Relaxed structures from a DFT study of S on O's site next to S on O's site in SiO2 (P3221)

They can include metastable forms, forms that only their symmetry keeps from distorting, and reference structures, such as a clean host or a free molecule. Many lattices were held, and may come from another functional. Learned potentials proposed many of the starting structures, and made any amorphous part.

A supercell with the defect (94 O, 2 S and 48 Si atoms, charge +2), relaxed in r2SCAN:
144
Lattice="-12.2981 4.2602 0 -2.4596 -12.7805 0 7.3788 4.2602 10.8321" pbc="T T T"
Si -13.521 -6.277 0.048
Si -1.144 -1.984 0.044
Si -8.574 2.254 0.099
O -4.659 -1.969 0.381
O -2.173 -6.076 0.586
O -7.082 -6.022 0.636
O -4.587 -10.109 0.703
O -12.05 -6.048 0.673
O -9.561 -1.751 0.684
O -7.106 2.535 0.678
O -11.971 2.356 0.764
O -9.556 -6.806 1.028
O -4.636 -6.791 1.118
O -12.02 -2.61 1.102
O -7.097 -2.565 1.137
O -4.596 1.922 1.125
O -2.196 -11.075 1.23
O -2.197 -2.413 1.186
O -9.501 1.739 1.372
Si -1.197 -6.68 1.723
Si -10.963 -6.534 1.75
Si -3.736 -2.252 1.664
Si -6.08 -6.537 1.796
Si -8.529 -2.271 1.815
Si -11.016 1.658 1.827
Si -6.047 2.047 1.803
Si -3.655 -10.758 1.855
O -1.754 -8.059 2.343
O -11.455 -7.949 2.444
O -4.14 -3.602 2.442
O -6.489 0.603 2.377
O -1.833 0.638 2.404
O -6.613 -7.908 2.462
O -9.069 -3.631 2.477
O -11.527 0.324 2.503
O -3.906 -0.974 2.646
O -5.99 -5.412 2.95
O -1.154 -5.64 2.969
O -10.85 -5.472 2.959
O -8.395 -1.127 2.952
O -6.026 3.121 3.014
O -3.529 -9.764 3.124
Si -2.937 0.042 3.419
S 0.866 -1.027 3.476
Si -7.546 -8.502 3.643
Si -2.633 -8.52 3.627
Si -0.261 -4.511 3.638
Si -9.987 -4.279 3.628
Si -5.082 -4.249 3.588
Si -7.41 -0.006 3.553
Si -9.673 4.516 3.847
O -1.243 -3.315 4.135
O -3.574 -7.336 4.189
O -6.036 -3.113 4.218
O -8.314 1.205 4.158
O -3.731 1.205 4.185
O -8.505 -7.358 4.261
O -10.989 -3.182 4.267
O -2.179 -0.85 4.548
O 1.819 1.458 4.479
O -1.642 -8.948 4.842
O -9.051 -4.852 4.811
O -4.138 -4.839 4.766
O -6.515 -0.6 4.762
O -4.165 3.684 4.838
O 0.649 -4.98 4.87
O -8.812 3.676 4.891
Si -1.54 -2.149 5.18
Si -8.543 -6.246 5.44
Si -3.628 -6.242 5.384
Si -6.066 -2.017 5.4
Si -8.267 2.227 5.39
Si -3.609 2.277 5.4
Si 1.245 -6.369 5.474
S 0.45 -1.267 5.552
Si 1.427 2.562 5.608
O -2.084 2.432 5.904
O -2.155 -6.008 6.013
O -7.082 -6.042 6.078
O -4.601 -1.865 6.069
O -9.589 -1.818 6.074
O -6.843 2.439 6.06
O 2.793 2.894 6.38
O 3.019 -2.64 6.525
O -4.61 -6.75 6.567
O -2.152 -2.578 6.583
O -7.085 -2.487 6.552
O 0.359 1.905 6.623
O -7.113 6.042 6.587
O 0.258 -6.862 6.651
O -4.448 1.746 6.684
Si -6.064 -6.527 7.232
Si -1.213 -6.525 7.224
Si 1.609 -2.414 7.203
Si -8.533 -2.273 7.213
Si -1.159 2.044 7.173
Si -3.624 -2.298 7.277
Si -5.92 1.955 7.305
Si 3.814 2.107 7.364
O 0.779 -3.684 7.658
O -1.614 0.623 7.798
O 3.182 0.695 7.842
O -1.83 -7.842 7.905
O -8.994 -3.659 7.893
O -6.492 0.584 7.927
O -4.105 4.877 7.911
O -4.091 -3.653 7.999
O -1.107 -5.362 8.347
O 3.832 -5.379 8.343
O 1.48 -1.237 8.263
O -1.254 3.176 8.326
O -6.008 -5.402 8.393
O -3.5 -1.113 8.353
O -5.954 3.101 8.443
O 4.029 3.047 8.648
Si -0.131 -4.232 8.929
Si -7.525 -0.005 9.029
Si -2.567 0.046 8.979
Si 2.284 -0.003 8.984
Si -0.292 4.26 9.041
Si 2.456 -8.485 9.142
Si -5.113 -4.269 9.097
Si -5.048 4.277 9.076
O -0.999 -3.023 9.535
O 3.799 -3.091 9.576
O 1.175 1.004 9.567
O -3.497 1.21 9.598
O 1.51 -7.334 9.746
O -6.066 -3.112 9.692
O -5.994 5.433 9.702
O -1.199 5.361 9.805
O 0.869 -4.805 10.056
O 0.672 3.543 10.117
O -1.655 -0.568 10.166
O 3.205 -0.616 10.158
O -4.269 -4.911 10.325
O -6.685 -0.628 10.262
O -4.147 3.681 10.286
O 5.916 3.741 10.294
Si 1.195 2.147 10.72
Si 1.372 -6.14 10.821
Si -1.132 -1.971 10.763
Si 3.734 -2.013 10.786
Si -3.616 2.25 10.83
